Relaxed crystal structures

Rb2GeF6 (Fm-3m), relaxed in HSE06:
{"group": "Fm-3m", "cell": {"a": 8.676}, "sites": [["Rb", "8c", 0.25, 0.25, 0.25], ["Ge", "4a", 0, 0, 0], ["F", "24e", 0.2078, 0, 0]]}

RbAlF4 (P4/mbm), relaxed in HSE06:
{"group": "P4/mbm", "cell": {"a": 5.158, "c": 6.36}, "sites": [["Al", "2a", 0, 0, 0], ["Rb", "2c", 0, 0.5, 0.5], ["F", "4e", 0, 0, 0.2772], ["F", "4g", 0.2835, 0.7835, 0]]}

RbMgF3 (Pm-3m), relaxed in HSE06:
{"group": "Pm-3m", "cell": {"a": 4.082}, "sites": [["Rb", "1a", 0, 0, 0], ["Mg", "1b", 0.5, 0.5, 0.5], ["F", "3c", 0, 0.5, 0.5]]}

Rb2HfF6 (I4/m), relaxed in HSE06:
{"group": "I4/m", "cell": {"a": 6.741, "c": 9.305}, "sites": [["Hf", "2a", 0, 0, 0], ["Rb", "4d", 0, 0.5, 0.25], ["F", "4e", 0, 0, 0.215], ["F", "8h", 0.281, 0.0969, 0]]}

Rb2HfF6 (P-3m1), relaxed in HSE06:
{"group": "P-3m1", "cell": {"a": 6.215, "c": 4.873}, "sites": [["Hf", "1a", 0, 0, 0], ["Rb", "2d", "1/3", "2/3", 0.6866], ["F", "6i", 0.1555, 0.8445, 0.2263]]}

Rb2SiF6 (Fm-3m), relaxed in HSE06:
{"group": "Fm-3m", "cell": {"a": 8.552}, "sites": [["Rb", "8c", 0.25, 0.25, 0.25], ["Si", "4a", 0, 0, 0], ["F", "24e", 0.1983, 0, 0]]}

RbBaAlF6 (F-43m), relaxed in HSE06:
{"group": "F-43m", "cell": {"a": 8.241}, "sites": [["Rb", "4a", 0, 0, 0], ["Ba", "4b", 0.5, 0.5, 0.5], ["Al", "4c", 0.25, 0.25, 0.25], ["F", "24g", 0.0311, 0.25, 0.25]]}

RbSrAlF6 (I-4), relaxed in HSE06:
{"group": "I-4", "cell": {"a": 5.759, "c": 8.387}, "sites": [["Al", "2a", 0, 0, 0], ["Rb", "2c", 0, 0.5, 0.25], ["Sr", "2d", 0, 0.5, 0.75], ["F", "4e", 0, 0, 0.2167], ["F", "8g", 0.2745, 0.1498, 0.0175]]}

RbSrAlF6 (F-43m), relaxed in HSE06:
{"group": "F-43m", "cell": {"a": 8.459}, "sites": [["Rb", "4a", 0, 0, 0], ["Sr", "4c", 0.25, 0.25, 0.25], ["Al", "4d", 0.75, 0.75, 0.75], ["F", "24g", 0.5348, 0.25, 0.25]]}

Rb2LiAlF6 (Fm-3m), relaxed in HSE06:
{"group": "Fm-3m", "cell": {"a": 8.142}, "sites": [["Rb", "8c", 0.25, 0.25, 0.25], ["Li", "4a", 0, 0, 0], ["Al", "4b", 0.5, 0.5, 0.5], ["F", "24e", 0.2747, 0, 0]]}

RbSiF5 (I-4), relaxed in HSE06:
{"group": "I-4", "cell": {"a": 8.236, "c": 3.625}, "sites": [["Si", "2a", 0, 0, 0], ["F", "2b", 0, 0, 0.5], ["Rb", "2c", 0, 0.5, 0.25], ["F", "8g", 0.1964, 0.0408, 0.0097]]}

RbAl2F7 (P4/mmm), relaxed in HSE06:
{"group": "P4/mmm", "cell": {"a": 3.635, "c": 9.975}, "sites": [["Rb", "1d", 0.5, 0.5, 0.5], ["Al", "2g", 0, 0, 0.1804], ["F", "1a", 0, 0, 0], ["F", "2g", 0, 0, 0.3575], ["F", "4i", 0, 0.5, 0.1789]]}

RbLuF4 (P4/mmm), relaxed in HSE06:
{"group": "P4/mmm", "cell": {"a": 3.813, "c": 6.575}, "sites": [["Rb", "1a", 0, 0, 0], ["Lu", "1d", 0.5, 0.5, 0.5], ["F", "4i", 0, 0.5, 0.3114]]}

RbMgAlF6 (P4mm), relaxed in HSE06:
{"group": "P4mm", "cell": {"a": 3.728, "c": 9.161}, "sites": [["Rb", "1b", 0.5, 0.5, 0.987], ["Al", "1a", 0, 0, 0.2949], ["Mg", "1a", 0, 0, 0.6935], ["F", "1a", 0, 0, 0.1012], ["F", "1a", 0, 0, 0.4855], ["F", "2c", 0.5, 0, 0.2902], ["F", "2c", 0.5, 0, 0.7544]]}
